Relaxed structures: P63/mmc MoS2(0001) on R-3 ZnPdF6(01-12)

6 cells of MoS2(0001) on 2 of ZnPdF6(01-12), with [1-100] along [01-1-1]; the film is strained by +2.1% and −2.8% in the plane and +0.9% along its normal. The learned potential PET-MAD placed the film on the substrate, for up to three pairs of terminations. DFT then relaxed up to 6 Å on each side of the interface, with the rest of the substrate held and the rest of the film rigid, and the same atoms of each slab alone.

The strained slab of P63/mmc MoS2(0001) alone (24 Mo and 48 S atoms), relaxed in r2SCAN+rVV10:
72
Lattice="0 5.3466 0 -9.7287 0 0 0 0 35.84" pbc="T T F"
S -7.373 0.845 7.073
S -4.131 0.846 7.073
S -0.887 0.846 7.073
S -8.995 3.52 7.073
S -5.751 3.519 7.073
S -2.509 3.519 7.072
Mo -8.996 1.721 8.63
Mo -5.753 1.721 8.63
Mo -2.51 1.721 8.63
Mo -7.374 4.394 8.63
Mo -4.131 4.394 8.63
Mo -0.888 4.395 8.63
S -7.375 0.847 10.188
S -4.131 0.847 10.188
S -0.889 0.847 10.188
S -8.996 3.52 10.189
S -5.753 3.52 10.189
S -2.51 3.521 10.189
S -8.995 1.721 13.232
S -5.752 1.721 13.232
S -2.509 1.721 13.232
S -7.373 4.394 13.232
S -4.13 4.394 13.232
S -0.887 4.394 13.232
Mo -7.373 0.844 14.79
Mo -4.13 0.844 14.79
Mo -0.887 0.844 14.79
Mo -8.994 3.517 14.79
Mo -5.751 3.517 14.79
Mo -2.509 3.517 14.79
S -8.995 1.721 16.348
S -5.752 1.721 16.348
S -2.509 1.721 16.348
S -7.373 4.394 16.348
S -4.13 4.394 16.348
S -0.887 4.394 16.348
S -7.366 0.84 19.49
S -4.123 0.84 19.49
S -0.88 0.84 19.49
S -8.988 3.513 19.49
S -5.745 3.513 19.49
S -2.502 3.513 19.49
Mo -8.988 1.717 21.048
Mo -5.745 1.717 21.048
Mo -2.502 1.717 21.048
Mo -7.366 4.39 21.048
Mo -4.123 4.39 21.048
Mo -0.88 4.39 21.048
S -7.366 0.84 22.607
S -4.123 0.84 22.607
S -0.88 0.84 22.607
S -8.988 3.513 22.607
S -5.745 3.513 22.607
S -2.502 3.513 22.607
S -8.99 1.71 25.651
S -5.747 1.71 25.651
S -2.504 1.71 25.651
S -7.368 4.384 25.651
S -4.125 4.384 25.651
S -0.882 4.384 25.651
Mo -7.369 0.836 27.209
Mo -4.126 0.836 27.209
Mo -0.883 0.836 27.209
Mo -8.99 3.51 27.209
Mo -5.747 3.51 27.209
Mo -2.504 3.51 27.209
S -8.989 1.712 28.768
S -5.746 1.712 28.768
S -2.503 1.712 28.768
S -7.368 4.385 28.768
S -4.125 4.385 28.768
S -0.882 4.385 28.768
